Relaxed structures: In2S2Te

In In2S2Te, one S atom in 12 was replaced by O, P or Br. All runs used one cell of 30 atoms, in which the atoms and the lattice relaxed.

In2S2Te (I41md), relaxed in HSE12:
{"group": "I4_1md", "cell": {"a": 7.641, "c": 11.133}, "sites": [["In", "8b", 0, 0.227, 0.7498], ["S", "8b", 0, 0.2626, 0.9708], ["Te", "4a", 0, 0, 0.343]]}

In2S2Te (I41md), relaxed in HSE06:
{"group": "I4_1md", "cell": {"a": 7.659, "c": 11.154}, "sites": [["In", "8b", 0, 0.2271, 0.7498], ["S", "8b", 0, 0.2624, 0.9709], ["Te", "4a", 0, 0, 0.3429]]}

O substituting for S in In2S2Te (I41md), 1 in 12, relaxed in r2SCAN:
30
Lattice="-7.5632 0 0 0 -7.6168 0.1093 -3.7816 3.5696 16.2921" pbc="T T T"
In -7.563 -5.717 0.139
In -7.563 -1.599 0.127
Te -3.782 -3.884 0.944
O -7.563 -5.046 2.098
S -7.563 -1.913 2.588
In -5.904 -3.845 2.683
In -1.659 -3.845 2.683
Te -3.782 -0.343 3.613
S -5.629 -4.104 5.136
S -1.934 -4.104 5.136
In -3.782 -5.827 5.418
In -3.782 -2.374 5.453
Te -7.563 -0.264 6.367
S -3.782 1.619 7.794
S -3.782 -2.064 7.91
In -5.506 -0.209 8.157
In -2.058 -0.209 8.157
Te -7.563 -3.986 9.213
S -9.396 -0.157 10.629
S -5.731 -0.157 10.629
In -7.563 1.582 10.912
In -7.563 -1.887 10.963
Te -3.782 -3.937 11.979
S -7.563 -2.089 13.437
S -7.563 1.846 13.382
In -9.285 -3.926 13.77
In -5.841 -3.926 13.77
Te -3.782 -0.089 14.613
S -9.52 -3.893 16.246
S -5.606 -3.893 16.246

O substituting for S in In2S2Te (I41md), 1 in 12, relaxed in PBEsol:
30
Lattice="-7.479 0 0 0 -7.5324 0.1176 -3.7395 3.5089 16.0624" pbc="T T T"
In -7.479 -5.605 0.114
In -7.479 -1.543 0.15
Te -3.739 -3.776 0.879
O -7.479 -4.968 2.081
S -7.479 -1.835 2.609
In -5.824 -3.758 2.651
In -1.655 -3.758 2.651
Te -3.739 -0.452 3.514
S -5.591 -4.126 5.086
S -1.888 -4.126 5.086
In -3.739 -5.843 5.308
In -3.739 -2.42 5.413
Te -7.479 -0.344 6.229
S -3.739 1.579 7.675
S -3.739 -2.11 7.857
In -5.451 -0.246 8.041
In -2.028 -0.246 8.041
Te -7.479 -3.943 9.048
S -9.316 -0.159 10.506
S -5.642 -0.159 10.506
In -7.479 -1.874 10.821
In -7.479 1.567 10.754
Te -3.739 -3.899 11.777
S -7.479 1.793 13.222
S -7.479 -2.047 13.287
In -9.187 -3.892 13.589
In -5.771 -3.892 13.589
Te -3.739 -0.048 14.362
S -9.389 -3.83 16.059
S -5.569 -3.83 16.059

O substituting for S in In2S2Te (I41md), 1 in 12, relaxed in HSE12:
30
Lattice="-7.5702 0 0 0 -7.631 0.1119 -3.7851 3.5716 16.3576" pbc="T T T"
In -7.57 -1.59 0.136
In -7.57 -5.724 0.15
Te -3.785 -3.893 0.987
O -7.57 -5.034 2.092
S -7.57 -1.936 2.584
In -5.916 -3.854 2.696
In -1.654 -3.854 2.696
Te -3.785 -0.358 3.661
S -5.612 -4.119 5.136
S -1.958 -4.119 5.136
In -3.785 -5.845 5.434
In -3.785 -2.391 5.478
Te -7.57 -0.273 6.425
S -3.785 1.592 7.797
S -3.785 -2.051 7.922
In -5.508 -0.214 8.188
In -2.062 -0.214 8.188
Te -7.57 -3.995 9.292
S -9.382 -0.159 10.649
S -5.758 -0.159 10.649
In -7.57 -1.888 11.011
In -7.57 1.58 10.958
Te -3.785 -3.945 12.068
S -7.57 1.872 13.416
S -7.57 -2.115 13.474
In -9.29 -3.933 13.83
In -5.85 -3.933 13.83
Te -3.785 -0.088 14.718
S -9.55 -3.898 16.295
S -5.591 -3.898 16.295

O substituting for S in In2S2Te (I41md), 1 in 12, relaxed in HSE06:
30
Lattice="-7.5879 0 0 0 -7.6498 0.1104 -3.7939 3.5841 16.3875" pbc="T T T"
In -7.588 -5.735 0.147
In -7.588 -1.592 0.136
Te -3.794 -3.9 0.986
O -7.588 -5.05 2.098
S -7.588 -1.94 2.59
In -5.93 -3.864 2.7
In -1.658 -3.864 2.7
Te -3.794 -0.358 3.666
S -5.626 -4.128 5.147
S -1.962 -4.128 5.147
In -3.794 -5.859 5.442
In -3.794 -2.395 5.487
Te -7.588 -0.269 6.436
S -3.794 1.596 7.813
S -3.794 -2.058 7.938
In -5.521 -0.216 8.202
In -2.067 -0.216 8.202
Te -7.588 -3.999 9.306
S -9.405 -0.156 10.669
S -5.771 -0.156 10.669
In -7.588 -1.889 11.03
In -7.588 1.588 10.975
Te -3.794 -3.955 12.085
S -7.588 1.878 13.441
S -7.588 -2.117 13.499
In -9.313 -3.94 13.852
In -5.863 -3.94 13.852
Te -3.794 -0.079 14.743
S -9.571 -3.902 16.324
S -5.604 -3.902 16.324

P substituting for S in In2S2Te (I41md), 1 in 12, spin-polarized, relaxed in r2SCAN:
30
Lattice="-7.6681 0 0 0 -7.5548 -0.047 -3.834 3.8798 16.7819" pbc="T T T"
In -7.668 -5.902 0.046
Te -3.834 -3.513 1.079
S -7.668 -2.008 2.408
P -7.668 -5.744 2.543
In -5.952 -3.889 2.803
In -1.717 -3.889 2.803
Te -3.834 0.198 3.806
S -5.675 -3.631 5.278
S -1.993 -3.631 5.278
In -3.834 -1.921 5.537
In -3.834 -5.336 5.622
Te -7.668 0.118 6.613
S -3.834 -1.72 8.02
S -3.834 -5.628 8.078
In -5.577 0.09 8.383
In -2.091 0.09 8.383
Te -7.668 -3.714 9.326
S -9.511 0.055 10.851
S -5.825 0.055 10.851
In -7.668 -1.673 11.139
In -7.668 1.779 11.165
Te -3.834 -3.741 12.143
S -7.668 -1.903 13.609
S -7.668 2.001 13.631
In -9.415 -3.728 13.918
In -5.921 -3.728 13.918
Te -3.834 -0.014 14.935
S -9.659 3.788 16.423
S -5.677 3.788 16.423
In -3.834 2.066 16.708

P substituting for S in In2S2Te (I41md), 1 in 12, spin-polarized, relaxed in PBEsol:
30
Lattice="-7.5941 0 0 0 -7.4169 -0.0447 -3.797 3.805 16.5811" pbc="T T T"
In -7.594 -5.802 0.067
Te -3.797 -3.346 1.059
S -7.594 -1.947 2.407
P -7.594 -5.698 2.56
In -5.882 -3.833 2.773
In -1.712 -3.833 2.773
Te -3.797 0.25 3.689
S -5.651 -3.533 5.24
S -1.943 -3.533 5.24
In -3.797 -1.841 5.435
In -3.797 -5.215 5.566
Te -7.594 0.148 6.487
S -3.797 -1.703 7.915
S -3.797 -5.475 8.019
In -5.528 0.103 8.277
In -2.066 0.103 8.277
Te -7.594 -3.685 9.147
S -9.446 0.027 10.74
S -5.742 0.027 10.74
In -7.594 -1.682 10.988
In -7.594 1.729 11.034
Te -3.797 -3.706 11.971
S -7.594 -1.855 13.456
S -7.594 1.912 13.494
In -9.329 -3.677 13.76
In -5.859 -3.677 13.76
Te -3.797 -0.048 14.711
S -9.537 3.694 16.258
S -5.651 3.694 16.258
In -3.797 1.994 16.513

Br substituting for S in In2S2Te (I41md), 1 in 12, relaxed in r2SCAN:
30
Lattice="-7.6392 0 0 0 -7.6849 -0.023 -3.8196 3.8938 16.6991" pbc="T T T"
Te -3.82 -4.279 1.148
S -7.639 -1.82 2.396
Br -7.639 -5.571 2.453
In -5.593 -3.156 2.946
In -2.047 -3.156 2.946
Te -3.82 -0.766 3.672
In -3.82 -5.814 5.219
S -5.732 -3.991 5.294
S -1.907 -3.991 5.294
In -3.82 -2.467 5.906
Te -7.639 -0.146 6.59
S -3.82 1.803 7.867
S -3.82 -1.854 8.27
In -5.543 0.041 8.336
In -2.096 0.041 8.336
Te -7.639 -3.718 9.334
S -9.468 0.117 10.811
S -5.81 0.117 10.811
In -7.639 -1.624 11.102
In -7.639 1.856 11.095
Te -3.82 -3.742 12.086
S -7.639 -1.909 13.577
S -7.639 2.098 13.577
In -9.367 -3.751 13.845
In -5.912 -3.751 13.845
Te -3.82 0.069 14.852
S -9.629 -3.771 16.325
S -5.65 -3.771 16.325
In -3.82 -2.035 16.591
In -3.82 2.159 16.606

Br substituting for S in In2S2Te (I41md), 1 in 12, relaxed in PBEsol:
30
Lattice="-7.5745 0 0 0 -7.5885 -0.0192 -3.7872 3.8375 16.4178" pbc="T T T"
Te -3.787 -4.59 1.339
S -7.574 -1.8 2.373
Br -7.574 -5.514 2.458
In -5.564 -3.181 2.919
In -2.01 -3.181 2.919
Te -3.787 -0.819 3.593
In -3.787 -5.767 5.009
S -5.719 -4.005 5.267
S -1.855 -4.005 5.267
In -3.787 -2.506 5.851
Te -7.574 -0.319 6.433
S -3.787 1.751 7.645
S -3.787 -1.885 8.209
In -5.499 0.009 8.171
In -2.076 0.009 8.171
Te -7.574 -3.553 9.101
S -9.41 0.201 10.634
S -5.739 0.201 10.634
In -7.574 -1.517 10.924
In -7.574 1.933 10.854
Te -3.787 -3.603 11.832
S -7.574 2.114 13.339
S -7.574 -1.793 13.389
In -9.29 -3.641 13.603
In -5.859 -3.641 13.603
Te -3.787 0.094 14.526
S -9.526 -3.687 16.082
S -5.623 -3.687 16.082
In -3.787 -1.966 16.302
In -3.787 2.153 16.306

Br substituting for S in In2S2Te (I41md), 1 in 12, relaxed in HSE06:
30
Lattice="-7.6723 0 0 0 -7.7273 -0.0265 -3.8362 3.9224 16.8707" pbc="T T T"
Te -3.836 -4.27 1.246
Br -7.672 -5.592 2.415
S -7.672 -1.842 2.39
In -5.614 -3.126 3.002
In -2.058 -3.126 3.002
Te -3.836 -0.772 3.757
In -3.836 -5.828 5.283
S -5.739 -3.996 5.331
S -1.933 -3.996 5.331
In -3.836 -2.481 5.97
Te -7.672 -0.143 6.713
S -3.836 1.784 7.943
S -3.836 -1.845 8.325
In -5.563 0.04 8.431
In -2.109 0.04 8.431
Te -7.672 -3.743 9.475
S -9.486 0.11 10.901
S -5.859 0.11 10.901
In -7.672 -1.636 11.214
In -7.672 1.856 11.209
Te -3.836 -3.771 12.237
S -7.672 -1.953 13.682
S -7.672 2.126 13.686
In -9.405 -3.781 13.971
In -5.94 -3.781 13.971
Te -3.836 0.081 15.037
S -9.695 -3.789 16.446
S -5.65 -3.789 16.446
In -3.836 -2.046 16.739
In -3.836 2.181 16.769
